Relaxed structures from a DFT study of these cases:
- CF3C2H4SH adsorbed on amorphous Si3N4 with 4.3 NH2 and 4.3 NH per nm²
- the reaction CF3C2H4SH → C3H4F3S* + H* (by S-H scission, opening one of the surface's Si-N bonds) on amorphous Si3N4 with 4.3 NH2 and 4.3 NH per nm²
- the reaction NH2* + CF3C2H4SH → C3H4F3S* + NH3 on amorphous Si3N4 with 4.3 NH2 and 4.3 NH per nm²

They can include metastable forms and reference structures, such as a clean host or a free molecule. Learned potentials proposed many of the starting structures, and made any amorphous part.

A slab (C3F3H33N46SSi31), relaxed in r2SCAN+rVV10 with the first 39 atoms held:
117
Lattice="10.7284 0 0 0.5929 10.8538 0 0 0 30" pbc="T T F"
H 2.188 4.547 6
H 5.754 2.33 6.18
H 10.494 4.26 6.169
H 3.997 7.335 6.398
H 6.981 8.052 6.418
H 3.483 2.948 6.589
H 6.258 10.457 6.727
H 5.228 4.858 6.786
Si 1.007 4.578 6.898
H 1.956 8.568 7.009
H 10.335 1.802 7.178
N 3.734 6.919 7.282
Si 5.192 1.868 7.478
N 3.711 2.662 7.536
N 8.811 6.255 7.483
H 2.967 10.382 7.474
N 5.474 0.144 7.553
H 8.732 0.884 7.606
H 11.187 8.916 7.608
N 0.959 6.191 7.706
Si 7.428 7.49 7.714
N 8.138 0.096 7.828
Si 4.791 5.75 7.882
Si 2.231 7.385 7.867
N 10.335 8.554 8.019
N 1.193 3.546 8.276
Si 10.277 6.88 8.401
N 3.258 10.443 8.433
Si 10.619 2.415 8.501
N 6.178 6.616 8.522
Si 6.696 0.455 8.708
N 6.376 2.136 8.84
Si 2.89 3.427 8.774
Si 9.291 9.658 8.783
Si 8.696 4.95 8.914
N 7.897 8.588 8.904
N 9.094 3.269 8.985
N 3.942 4.813 9.137
N 2.371 7.853 9.543
Si 2.263 0.795 9.616
N 0.541 1.14 9.56
Si 3.486 9.26 9.628
Si 7.496 3.029 9.839
N 9.802 5.961 9.788
N 7.275 4.742 9.894
N 3.076 2.262 9.999
N 4.979 8.624 9.999
Si 6.636 8.917 10.038
Si 6.422 6.201 10.217
N 7.1 10.531 10.342
N 9.643 10.53 10.311
Si 3.92 5.097 10.821
N 3.429 10.557 10.806
Si 10.525 0.27 10.893
Si 1.963 7.073 11.101
N 7.027 7.593 11.105
N 5.009 6.284 11.245
N 2.295 5.349 11.269
N 7.788 2.458 11.459
Si 10.033 5.747 11.452
Si 8.424 10.34 11.504
Si 3.657 2.449 11.623
N 4.634 3.794 11.598
Si 4.705 7.944 11.619
N 0.967 9.677 11.589
N 10.525 4.115 11.833
N 11.111 7.054 11.763
N 3.032 7.996 12.145
N 4.742 1.267 12.238
N 10.485 1.356 12.268
Si 9.431 2.769 12.278
Si 4.378 10.706 12.263
Si 1.462 4.26 12.377
Si 10.634 8.582 12.41
N 8.96 8.863 12.355
Si 6.45 1.77 12.543
H 5.104 4.019 12.469
N 8.727 6.03 12.519
Si 7.916 7.515 12.548
N 2.227 2.705 12.585
N 5.252 9.276 12.597
Si 2.139 9.38 12.826
N 7.383 0.383 12.895
Si 1.271 1.404 13.229
H 8.568 5.322 13.229
N 2.94 10.839 13.307
H 5.816 9.131 13.429
H 7.859 10.669 13.722
N 6.195 2.852 13.835
N 9.005 3.198 13.908
N 0.846 8.841 13.86
N 1.589 4.996 13.953
H 1.158 5.91 14.032
N 7.047 7.671 14.042
H 6.898 3.487 14.177
H 6.374 6.941 14.27
H 8.533 2.457 14.416
H 5.391 2.766 14.435
H 9.852 3.405 14.43
H 3.553 5.166 14.455
H 1.281 4.397 14.711
H 0.897 8.251 14.676
N 0.796 1.844 14.836
H 7.659 7.795 14.84
H 3.237 7.858 14.97
H 10.758 1.282 15.19
S 4.642 5.305 15.278
H 1.563 1.745 15.492
H 4.68 8.283 15.88
C 3.691 7.828 15.963
C 3.785 6.39 16.457
F 2.803 9.961 16.482
H 2.793 5.977 16.637
C 2.864 8.682 16.884
F 1.585 8.233 16.967
H 4.34 6.338 17.393
F 3.349 8.685 18.145

A slab (C3F3H33N46SSi31), relaxed in r2SCAN+rVV10 with the first 39 atoms held:
117
Lattice="10.7284 0 0 0.5929 10.8538 0 0 0 30" pbc="T T F"
H 2.188 4.547 6
H 5.754 2.33 6.18
H 10.494 4.26 6.169
H 3.997 7.335 6.398
H 6.981 8.052 6.418
H 3.483 2.948 6.589
H 6.258 10.457 6.727
H 5.228 4.858 6.786
Si 1.007 4.578 6.898
H 1.956 8.568 7.009
H 10.335 1.802 7.178
N 3.734 6.919 7.282
Si 5.192 1.868 7.478
N 3.711 2.662 7.536
N 8.811 6.255 7.483
H 2.967 10.382 7.474
N 5.474 0.144 7.553
H 8.732 0.884 7.606
H 11.187 8.916 7.608
N 0.959 6.191 7.706
Si 7.428 7.49 7.714
N 8.138 0.096 7.828
Si 4.791 5.75 7.882
Si 2.231 7.385 7.867
N 10.335 8.554 8.019
N 1.193 3.546 8.276
Si 10.277 6.88 8.401
N 3.258 10.443 8.433
Si 10.619 2.415 8.501
N 6.178 6.616 8.522
Si 6.696 0.455 8.708
N 6.376 2.136 8.84
Si 2.89 3.427 8.774
Si 9.291 9.658 8.783
Si 8.696 4.95 8.914
N 7.897 8.588 8.904
N 9.094 3.269 8.985
N 3.942 4.813 9.137
N 2.371 7.853 9.543
Si 2.264 0.795 9.617
N 0.542 1.14 9.562
Si 3.486 9.261 9.629
Si 7.495 3.03 9.841
N 9.802 5.961 9.786
N 7.275 4.742 9.893
N 3.077 2.263 10
N 4.979 8.624 9.994
Si 6.636 8.919 10.037
Si 6.422 6.2 10.216
N 7.1 10.531 10.342
N 9.643 10.53 10.312
Si 3.92 5.095 10.822
N 3.429 10.558 10.808
Si 10.525 0.271 10.895
Si 1.966 7.071 11.101
N 7.024 7.594 11.105
N 5.009 6.283 11.241
N 2.295 5.346 11.271
Si 10.036 5.744 11.447
N 7.783 2.462 11.463
Si 8.424 10.341 11.506
Si 3.657 2.448 11.625
N 4.635 3.794 11.604
Si 4.709 7.943 11.614
N 0.965 9.681 11.598
N 10.525 4.111 11.824
N 0.384 7.051 11.761
N 3.036 7.996 12.14
N 4.74 1.266 12.241
N 10.481 1.358 12.27
Si 9.427 2.771 12.278
Si 4.376 10.705 12.268
Si 1.459 4.255 12.374
Si 10.636 8.578 12.411
N 8.963 8.863 12.354
H 5.074 4.039 12.485
N 8.73 6.027 12.513
Si 7.922 7.513 12.542
Si 6.446 1.773 12.551
N 2.227 2.702 12.588
N 5.25 9.274 12.597
Si 2.141 9.373 12.83
N 7.378 0.383 12.896
Si 1.267 1.4 13.231
H 8.569 5.317 13.22
N 2.936 10.835 13.311
H 5.84 9.146 13.412
H 7.861 10.676 13.729
N 6.189 2.835 13.862
N 8.999 3.213 13.904
N 0.852 8.822 13.866
N 1.561 4.986 13.955
H 1.081 5.875 14.04
N 7.059 7.666 14.037
H 6.848 3.525 14.181
H 6.416 6.911 14.274
H 8.495 2.495 14.412
H 5.346 2.776 14.409
H 9.843 3.406 14.435
H 3.353 5.436 14.611
H 0.946 8.166 14.627
H 1.28 4.369 14.71
H 4.142 8.086 14.658
N 0.786 1.836 14.837
H 7.674 7.826 14.825
H 10.721 1.303 15.173
S 4.445 5.799 15.372
H 1.538 1.706 15.505
C 3.958 7.544 15.587
F 5.209 10.247 15.701
H 2.893 7.588 15.812
H 5.823 7.938 16.618
C 4.759 8.156 16.726
C 4.632 9.656 16.769
F 3.347 10.062 16.796
H 4.435 7.764 17.692
F 5.231 10.167 17.865

A slab (C3F3H33N46SSi31), relaxed in r2SCAN+rVV10 with the first 39 atoms held:
117
Lattice="10.7284 0 0 0.5929 10.8538 0 0 0 30" pbc="T T F"
H 2.188 4.547 6
H 5.754 2.33 6.18
H 10.494 4.26 6.169
H 3.997 7.335 6.398
H 6.981 8.052 6.418
H 3.483 2.948 6.589
H 6.258 10.457 6.727
H 5.228 4.858 6.786
Si 1.007 4.578 6.898
H 1.956 8.568 7.009
H 10.335 1.802 7.178
N 3.734 6.919 7.282
Si 5.192 1.868 7.478
N 3.711 2.662 7.536
N 8.811 6.255 7.483
H 2.967 10.382 7.474
N 5.474 0.144 7.553
H 8.732 0.884 7.606
H 11.187 8.916 7.608
N 0.959 6.191 7.706
Si 7.428 7.49 7.714
N 8.138 0.096 7.828
Si 4.791 5.75 7.882
Si 2.231 7.385 7.867
N 10.335 8.554 8.019
N 1.193 3.546 8.276
Si 10.277 6.88 8.401
N 3.258 10.443 8.433
Si 10.619 2.415 8.501
N 6.178 6.616 8.522
Si 6.696 0.455 8.708
N 6.376 2.136 8.84
Si 2.89 3.427 8.774
Si 9.291 9.658 8.783
Si 8.696 4.95 8.914
N 7.897 8.588 8.904
N 9.094 3.269 8.985
N 3.942 4.813 9.137
N 2.371 7.853 9.543
Si 2.262 0.794 9.617
N 0.54 1.139 9.56
Si 3.485 9.26 9.628
Si 7.495 3.029 9.841
N 9.801 5.963 9.786
N 7.274 4.742 9.893
N 3.077 2.26 9.998
N 4.979 8.625 9.991
Si 6.635 8.921 10.032
Si 6.42 6.199 10.216
N 7.098 10.532 10.344
N 9.64 10.529 10.311
Si 3.916 5.092 10.823
N 3.426 10.555 10.809
Si 10.52 0.274 10.893
Si 1.967 7.064 11.097
N 7.011 7.602 11.112
N 5.008 6.279 11.245
N 2.29 5.343 11.262
Si 10.043 5.74 11.447
N 7.784 2.461 11.461
Si 8.423 10.339 11.508
Si 3.651 2.447 11.625
N 4.631 3.791 11.601
Si 4.72 7.943 11.61
N 0.961 9.681 11.591
N 10.53 4.111 11.823
N 0.386 7.051 11.76
N 3.04 7.995 12.135
N 4.741 1.267 12.24
N 10.473 1.355 12.268
Si 9.431 2.777 12.276
Si 4.377 10.708 12.268
Si 1.465 4.262 12.396
Si 10.641 8.575 12.414
N 8.966 8.86 12.356
Si 6.446 1.776 12.55
H 5.072 4.022 12.486
N 8.729 6.023 12.505
Si 7.927 7.508 12.538
N 2.221 2.696 12.583
N 5.233 9.271 12.615
Si 2.142 9.377 12.812
N 7.373 0.381 12.896
Si 1.26 1.404 13.229
H 8.573 5.318 13.217
N 2.934 10.837 13.308
H 5.908 9.174 13.364
H 7.885 10.689 13.741
N 6.19 2.86 13.843
N 9.006 3.218 13.903
N 0.869 8.818 13.864
N 1.597 4.977 13.954
N 7.062 7.658 14.034
H 1.203 5.894 14.106
H 6.899 3.487 14.187
H 6.359 6.958 14.254
H 3.524 7.275 14.321
H 8.553 2.478 14.428
H 5.386 2.761 14.441
H 9.852 3.458 14.413
H 0.994 8.148 14.61
N 0.774 1.827 14.831
H 1.448 4.378 14.753
H 7.668 7.762 14.838
H 10.71 1.299 15.174
H 1.52 1.75 15.512
H 5.36 8.663 15.47
H 3.084 9.813 15.528
S 3.766 6.872 15.589
F 4.663 0.339 15.839
C 4.586 8.385 16.183
C 3.644 9.555 16.43
C 4.408 10.791 16.813
F 2.99 0.983 17.061
H 5.08 8.093 17.111
H 2.935 9.335 17.231
F 5.153 10.618 17.925

A slab (C3F3H33N46SSi31), relaxed in r2SCAN+rVV10 with the first 39 atoms held:
117
Lattice="10.7284 0 0 0.5929 10.8538 0 0 0 30" pbc="T T F"
H 2.188 4.547 6
H 5.754 2.33 6.18
H 10.494 4.26 6.169
H 3.997 7.335 6.398
H 6.981 8.052 6.418
H 3.483 2.948 6.589
H 6.258 10.457 6.727
H 5.228 4.858 6.786
Si 1.007 4.578 6.898
H 1.956 8.568 7.009
H 10.335 1.802 7.178
N 3.734 6.919 7.282
Si 5.192 1.868 7.478
N 3.711 2.662 7.536
N 8.811 6.255 7.483
H 2.967 10.382 7.474
N 5.474 0.144 7.553
H 8.732 0.884 7.606
H 11.187 8.916 7.608
N 0.959 6.191 7.706
Si 7.428 7.49 7.714
N 8.138 0.096 7.828
Si 4.791 5.75 7.882
Si 2.231 7.385 7.867
N 10.335 8.554 8.019
N 1.193 3.546 8.276
Si 10.277 6.88 8.401
N 3.258 10.443 8.433
Si 10.619 2.415 8.501
N 6.178 6.616 8.522
Si 6.696 0.455 8.708
N 6.376 2.136 8.84
Si 2.89 3.427 8.774
Si 9.291 9.658 8.783
Si 8.696 4.95 8.914
N 7.897 8.588 8.904
N 9.094 3.269 8.985
N 3.942 4.813 9.137
N 2.371 7.853 9.543
Si 2.262 0.794 9.618
N 0.54 1.139 9.56
Si 3.484 9.26 9.627
Si 7.495 3.03 9.84
N 9.801 5.963 9.786
N 7.274 4.743 9.892
N 3.076 2.261 9.999
N 4.979 8.625 9.991
Si 6.635 8.921 10.032
Si 6.419 6.199 10.216
N 7.098 10.531 10.344
N 9.639 10.529 10.311
Si 3.916 5.093 10.824
N 3.426 10.555 10.809
Si 10.52 0.274 10.893
Si 1.967 7.065 11.098
N 7.01 7.602 11.112
N 5.008 6.28 11.245
N 2.29 5.344 11.262
Si 10.044 5.741 11.447
N 7.784 2.463 11.461
Si 8.423 10.338 11.507
Si 3.651 2.448 11.626
N 4.63 3.793 11.605
Si 4.72 7.944 11.61
N 0.961 9.681 11.59
N 10.531 4.112 11.823
N 0.386 7.052 11.761
N 3.04 7.997 12.134
N 4.741 1.267 12.237
N 10.475 1.356 12.268
Si 9.432 2.778 12.276
Si 4.378 10.709 12.266
Si 1.465 4.264 12.398
Si 10.641 8.576 12.415
N 8.965 8.859 12.357
Si 6.447 1.776 12.547
H 5.058 4.023 12.497
N 8.73 6.023 12.504
Si 7.926 7.507 12.537
N 2.222 2.699 12.586
N 5.232 9.271 12.616
Si 2.141 9.378 12.811
N 7.372 0.379 12.894
Si 1.261 1.406 13.229
H 8.572 5.316 13.215
N 2.934 10.839 13.306
H 5.907 9.179 13.366
H 7.883 10.688 13.739
N 6.186 2.861 13.839
N 9.009 3.218 13.905
N 0.867 8.823 13.863
N 1.593 4.986 13.954
N 7.058 7.65 14.033
H 1.192 5.901 14.1
H 6.905 3.47 14.194
H 6.353 6.947 14.239
H 8.56 2.473 14.427
H 9.856 3.455 14.413
H 3.535 7.326 14.356
H 5.421 2.697 14.473
H 0.995 8.159 14.614
N 0.776 1.827 14.832
H 1.453 4.391 14.758
H 7.665 7.733 14.839
H 10.723 1.285 15.182
H 1.528 1.766 15.508
H 5.413 8.638 15.495
H 3.175 9.905 15.499
F 4.845 0.302 15.625
S 3.708 6.961 15.646
C 4.615 8.437 16.207
C 3.752 9.678 16.398
C 4.011 0.033 16.658
F 3.266 1.148 16.847
H 5.079 8.146 17.15
H 3.063 9.564 17.236
F 5.382 10.754 17.753

A slab (C3F3H33N46SSi31), relaxed in r2SCAN+rVV10 with the first 39 atoms held:
117
Lattice="10.7284 0 0 0.5929 10.8538 0 0 0 30" pbc="T T F"
H 2.188 4.547 6
H 5.754 2.33 6.18
H 10.494 4.26 6.169
H 3.997 7.335 6.398
H 6.981 8.052 6.418
H 3.483 2.948 6.589
H 6.258 10.457 6.727
H 5.228 4.858 6.786
Si 1.007 4.578 6.898
H 1.956 8.568 7.009
H 10.335 1.802 7.178
N 3.734 6.919 7.282
Si 5.192 1.868 7.478
N 3.711 2.662 7.536
N 8.811 6.255 7.483
H 2.967 10.382 7.474
N 5.474 0.144 7.553
H 8.732 0.884 7.606
H 11.187 8.916 7.608
N 0.959 6.191 7.706
Si 7.428 7.49 7.714
N 8.138 0.096 7.828
Si 4.791 5.75 7.882
Si 2.231 7.385 7.867
N 10.335 8.554 8.019
N 1.193 3.546 8.276
Si 10.277 6.88 8.401
N 3.258 10.443 8.433
Si 10.619 2.415 8.501
N 6.178 6.616 8.522
Si 6.696 0.455 8.708
N 6.376 2.136 8.84
Si 2.89 3.427 8.774
Si 9.291 9.658 8.783
Si 8.696 4.95 8.914
N 7.897 8.588 8.904
N 9.094 3.269 8.985
N 3.942 4.813 9.137
N 2.371 7.853 9.543
Si 2.262 0.794 9.619
N 0.54 1.137 9.557
Si 3.485 9.26 9.627
Si 7.496 3.029 9.841
N 9.797 5.97 9.784
N 7.274 4.742 9.892
N 3.069 2.265 10.008
N 4.98 8.624 9.988
Si 6.635 8.923 10.03
Si 6.419 6.197 10.216
N 7.099 10.532 10.344
N 9.641 10.529 10.309
Si 3.917 5.087 10.824
N 3.431 10.555 10.807
Si 10.521 0.274 10.891
Si 1.972 7.06 11.098
N 7.001 7.606 11.116
N 5.009 6.276 11.244
N 2.295 5.338 11.272
Si 10.043 5.741 11.44
N 7.786 2.461 11.461
Si 8.426 10.337 11.505
Si 3.647 2.449 11.637
N 4.632 3.788 11.606
Si 4.73 7.941 11.608
N 0.964 9.679 11.586
N 10.53 4.111 11.795
N 0.392 7.046 11.761
N 3.047 7.994 12.134
N 4.743 1.268 12.243
N 10.477 1.357 12.265
Si 9.437 2.781 12.275
N 8.97 8.856 12.348
Si 4.381 10.708 12.266
Si 1.445 4.259 12.402
Si 10.646 8.573 12.41
Si 6.452 1.775 12.548
H 5.091 4.011 12.485
N 8.727 6.02 12.495
Si 7.931 7.506 12.534
N 2.223 2.705 12.615
N 5.231 9.268 12.621
Si 2.145 9.378 12.807
N 7.373 0.375 12.893
Si 1.257 1.398 13.244
H 8.582 5.32 13.216
H 5.939 9.192 13.341
N 2.94 10.836 13.302
H 7.903 10.691 13.745
N 6.205 2.877 13.831
N 9.04 3.249 13.9
N 0.871 8.82 13.858
N 1.385 4.936 13.983
N 7.074 7.657 14.036
H 1.262 5.932 14.089
H 6.96 3.446 14.182
H 6.366 6.96 14.247
H 3.563 7.381 14.309
H 9.887 3.574 14.364
H 8.663 2.501 14.47
H 5.473 2.697 14.5
H 0.99 8.16 14.614
H 1.997 4.564 14.692
N 0.743 1.752 14.843
H 7.692 7.73 14.835
H 10.69 1.196 15.164
H 1.472 1.723 15.543
H 5.422 8.683 15.476
H 3.167 9.92 15.502
S 3.742 6.985 15.592
F 4.813 0.352 15.664
C 4.627 8.461 16.186
C 3.743 9.683 16.399
C 3.984 0.044 16.69
F 3.221 1.14 16.91
H 5.093 8.156 17.124
H 3.053 9.538 17.232
F 5.357 10.748 17.781

A slab (H28N46Si31), relaxed in r2SCAN+rVV10 with the first 39 atoms held:
105
Lattice="10.7284 0 0 0.5929 10.8538 0 0 0 30" pbc="T T F"
H 2.188 4.547 6
H 5.754 2.33 6.18
H 10.494 4.26 6.169
H 3.997 7.335 6.398
H 6.981 8.052 6.418
H 3.483 2.948 6.589
H 6.258 10.457 6.727
H 5.228 4.858 6.786
Si 1.007 4.578 6.898
H 1.956 8.568 7.009
H 10.335 1.802 7.178
N 3.734 6.919 7.282
Si 5.192 1.868 7.478
N 3.711 2.662 7.536
N 8.811 6.255 7.483
H 2.967 10.382 7.474
N 5.474 0.144 7.553
H 8.732 0.884 7.606
H 11.187 8.916 7.608
N 0.959 6.191 7.706
Si 7.428 7.49 7.714
N 8.138 0.096 7.828
Si 4.791 5.75 7.882
Si 2.231 7.385 7.867
N 10.335 8.554 8.019
N 1.193 3.546 8.276
Si 10.277 6.88 8.401
N 3.258 10.443 8.433
Si 10.619 2.415 8.501
N 6.178 6.616 8.522
Si 6.696 0.455 8.708
N 6.376 2.136 8.84
Si 2.89 3.427 8.774
Si 9.291 9.658 8.783
Si 8.696 4.95 8.914
N 7.897 8.588 8.904
N 9.094 3.269 8.985
N 3.942 4.813 9.137
N 2.371 7.853 9.543
Si 2.262 0.796 9.616
N 0.54 1.134 9.554
Si 3.483 9.262 9.631
Si 7.498 3.028 9.838
N 9.795 5.968 9.783
N 7.275 4.74 9.895
N 3.073 2.264 10.003
N 4.979 8.627 10
Si 6.638 8.919 10.039
Si 6.426 6.2 10.216
N 7.101 10.532 10.346
N 9.645 10.518 10.317
Si 3.92 5.091 10.826
N 3.426 10.562 10.81
Si 10.533 0.257 10.89
Si 1.964 7.059 11.095
N 7.038 7.592 11.1
N 5.014 6.281 11.247
N 2.294 5.335 11.278
Si 10.032 5.749 11.439
N 7.791 2.456 11.458
Si 8.425 10.343 11.512
Si 3.641 2.448 11.635
N 4.628 3.788 11.608
Si 4.699 7.941 11.613
N 0.971 9.667 11.593
N 11.109 7.057 11.745
N 10.512 4.115 11.788
N 3.033 7.981 12.135
N 4.73 1.27 12.261
N 10.488 1.351 12.257
Si 9.446 2.764 12.264
Si 4.37 10.701 12.27
Si 1.428 4.247 12.385
Si 10.636 8.569 12.423
N 8.96 8.87 12.39
Si 6.45 1.776 12.543
H 5.103 4.007 12.479
N 8.731 6.032 12.513
Si 7.917 7.514 12.546
N 2.207 2.697 12.596
N 5.257 9.273 12.589
Si 2.14 9.339 12.839
N 7.383 0.39 12.902
H 8.549 5.325 13.213
Si 1.262 1.373 13.253
N 2.93 10.805 13.327
H 5.75 9.113 13.461
H 7.842 10.668 13.721
N 6.225 2.901 13.817
N 9.094 3.203 13.914
N 0.892 8.664 13.887
N 1.31 4.883 13.996
N 7.026 7.627 14.036
H 1.083 5.871 14.072
H 7.046 3.358 14.193
H 6.368 6.88 14.224
H 9.848 3.771 14.295
H 8.911 2.425 14.537
H 5.51 2.712 14.502
H 2.12 4.698 14.575
H 0.6 9.277 14.64
H 7.619 7.735 14.849
N 0.807 1.529 14.904
H 0.411 2.398 15.226
H 1.537 1.232 15.537

A slab (C3F3H33N46SSi31), relaxed in r2SCAN+rVV10 with the first 39 atoms held:
117
Lattice="10.7284 0 0 0.5929 10.8538 0 0 0 30" pbc="T T F"
H 2.188 4.547 6
H 5.754 2.33 6.18
H 10.494 4.26 6.169
H 3.997 7.335 6.398
H 6.981 8.052 6.418
H 3.483 2.948 6.589
H 6.258 10.457 6.727
H 5.228 4.858 6.786
Si 1.007 4.578 6.898
H 1.956 8.568 7.009
H 10.335 1.802 7.178
N 3.734 6.919 7.282
Si 5.192 1.868 7.478
N 3.711 2.662 7.536
N 8.811 6.255 7.483
H 2.967 10.382 7.474
N 5.474 0.144 7.553
H 8.732 0.884 7.606
H 11.187 8.916 7.608
N 0.959 6.191 7.706
Si 7.428 7.49 7.714
N 8.138 0.096 7.828
Si 4.791 5.75 7.882
Si 2.231 7.385 7.867
N 10.335 8.554 8.019
N 1.193 3.546 8.276
Si 10.277 6.88 8.401
N 3.258 10.443 8.433
Si 10.619 2.415 8.501
N 6.178 6.616 8.522
Si 6.696 0.455 8.708
N 6.376 2.136 8.84
Si 2.89 3.427 8.774
Si 9.291 9.658 8.783
Si 8.696 4.95 8.914
N 7.897 8.588 8.904
N 9.094 3.269 8.985
N 3.942 4.813 9.137
N 2.371 7.853 9.543
Si 2.219 0.8 9.609
N 0.51 1.114 9.603
Si 3.458 9.267 9.638
Si 7.5 3.032 9.83
N 9.797 5.984 9.789
N 7.268 4.741 9.877
N 3.061 2.257 9.992
N 4.979 8.713 10.013
Si 6.641 8.933 10.014
Si 6.4 6.188 10.205
N 7.147 10.537 10.327
N 9.743 10.405 10.372
Si 3.888 5.109 10.817
N 3.31 10.552 10.826
Si 10.568 0.204 11.051
Si 1.945 7.097 11.123
N 6.932 7.611 11.095
N 4.978 6.291 11.194
N 2.273 5.372 11.289
N 7.814 2.463 11.443
Si 10.006 5.777 11.452
Si 8.436 10.312 11.507
Si 3.658 2.478 11.604
N 4.636 3.818 11.579
Si 4.771 7.948 11.599
N 10.504 4.149 11.807
N 11.094 7.083 11.813
N 4.774 1.282 12.146
N 3.064 8.018 12.079
N 0.861 9.68 12.199
Si 4.393 10.746 12.212
N 10.526 1.413 12.295
Si 9.451 2.796 12.265
N 8.821 8.835 12.333
Si 1.421 4.283 12.397
N 8.633 6.007 12.446
Si 6.476 1.779 12.511
H 5.09 4.041 12.461
N 2.248 2.761 12.588
Si 7.8 7.483 12.554
N 5.255 9.302 12.634
Si 10.456 8.458 12.654
N 7.422 0.407 12.884
Si 2.355 9.347 12.998
H 8.522 5.311 13.174
N 2.436 0.08 13.312
Si 1.317 1.444 13.26
H 5.112 9.11 13.621
H 7.796 10.668 13.673
N 6.189 2.868 13.799
N 9.046 3.244 13.903
N 1.254 4.88 14.015
N 6.874 7.354 13.996
H 0.795 5.779 14.109
H 6.957 3.388 14.197
H 9.798 3.785 14.321
N 10.344 8.064 14.33
H 5.433 2.683 14.44
H 8.774 2.487 14.518
H 6.61 8.169 14.525
H 2.1 4.897 14.569
H 7.15 6.617 14.628
N 0.861 1.637 14.907
H 0.45 7.857 14.861
S 2.72 8.324 14.891
H 9.708 8.634 14.868
H 0.179 2.353 15.102
H 1.658 1.785 15.513
F 5.365 10.048 15.631
H 2.061 10.471 15.773
C 2.373 9.527 16.219
F 3.673 0.949 16.265
C 4.68 10.582 16.666
H 1.532 9.149 16.803
C 3.551 9.721 17.169
H 3.989 8.764 17.463
F 5.588 10.788 17.646
H 3.204 10.214 18.081

A slab (H28N46Si31), relaxed in r2SCAN+rVV10 with the first 39 atoms held:
105
Lattice="10.7284 0 0 0.5929 10.8538 0 0 0 30" pbc="T T F"
H 2.188 4.547 6
H 5.754 2.33 6.18
H 10.494 4.261 6.169
H 3.997 7.335 6.398
H 6.981 8.052 6.417
H 3.483 2.948 6.589
H 6.258 10.457 6.727
H 5.228 4.859 6.786
Si 1.007 4.577 6.898
H 1.956 8.568 7.009
H 10.335 1.802 7.178
N 3.734 6.919 7.282
Si 5.192 1.868 7.478
N 3.711 2.662 7.536
N 8.811 6.255 7.483
H 2.967 10.382 7.474
N 5.474 0.144 7.553
H 8.732 0.884 7.606
H 11.187 8.916 7.608
N 0.959 6.191 7.706
Si 7.428 7.49 7.714
N 8.138 0.096 7.828
Si 4.791 5.75 7.882
Si 2.231 7.385 7.867
N 10.335 8.554 8.019
N 1.193 3.546 8.275
Si 10.277 6.88 8.401
N 3.258 10.443 8.433
Si 10.619 2.415 8.501
N 6.178 6.616 8.522
Si 6.697 0.455 8.707
N 6.376 2.136 8.839
Si 2.889 3.427 8.774
Si 9.291 9.658 8.783
Si 8.696 4.95 8.914
N 7.897 8.588 8.904
N 9.094 3.269 8.985
N 3.942 4.813 9.137
N 2.371 7.853 9.543
Si 2.262 0.795 9.617
N 0.54 1.138 9.561
Si 3.485 9.262 9.629
Si 7.499 3.027 9.84
N 9.797 5.968 9.783
N 7.277 4.74 9.898
N 3.079 2.261 9.998
N 4.979 8.625 9.997
Si 6.638 8.918 10.039
Si 6.422 6.199 10.215
N 7.103 10.531 10.344
N 9.649 10.524 10.317
Si 3.923 5.09 10.825
N 3.427 10.559 10.808
Si 10.532 0.269 10.905
Si 1.965 7.063 11.103
N 7.032 7.589 11.098
N 5.011 6.282 11.249
N 2.299 5.338 11.286
Si 10.03 5.746 11.44
N 7.795 2.45 11.458
Si 8.427 10.339 11.508
Si 3.658 2.449 11.622
N 4.645 3.787 11.593
Si 4.701 7.944 11.612
N 0.963 9.673 11.606
N 10.51 4.111 11.791
N 11.109 7.047 11.759
N 3.035 7.986 12.144
N 4.74 1.267 12.246
N 10.506 1.354 12.278
Si 9.448 2.755 12.274
Si 4.374 10.704 12.267
Si 1.428 4.239 12.37
Si 10.635 8.571 12.419
N 8.958 8.859 12.37
Si 6.455 1.77 12.544
H 5.114 4.002 12.47
N 8.741 6.036 12.527
Si 7.914 7.512 12.541
N 2.227 2.71 12.579
N 5.263 9.276 12.585
Si 2.14 9.36 12.834
N 7.39 0.385 12.901
H 8.5 5.297 13.176
Si 1.307 1.402 13.277
N 2.939 10.813 13.316
H 5.76 9.123 13.455
H 7.86 10.665 13.723
N 6.211 2.888 13.82
N 9.057 3.211 13.911
N 0.857 8.802 13.873
N 1.295 4.843 14.001
N 7.016 7.626 14.029
H 0.945 5.791 14.065
H 7.02 3.354 14.209
H 6.333 6.896 14.195
H 9.837 3.729 14.307
H 8.865 2.423 14.519
H 5.48 2.695 14.487
H 2.15 4.778 14.54
H 0.969 8.124 14.613
H 7.606 7.696 14.849
N 1.022 1.761 14.92
H 0.737 2.69 15.187
H 0.631 1.048 15.516
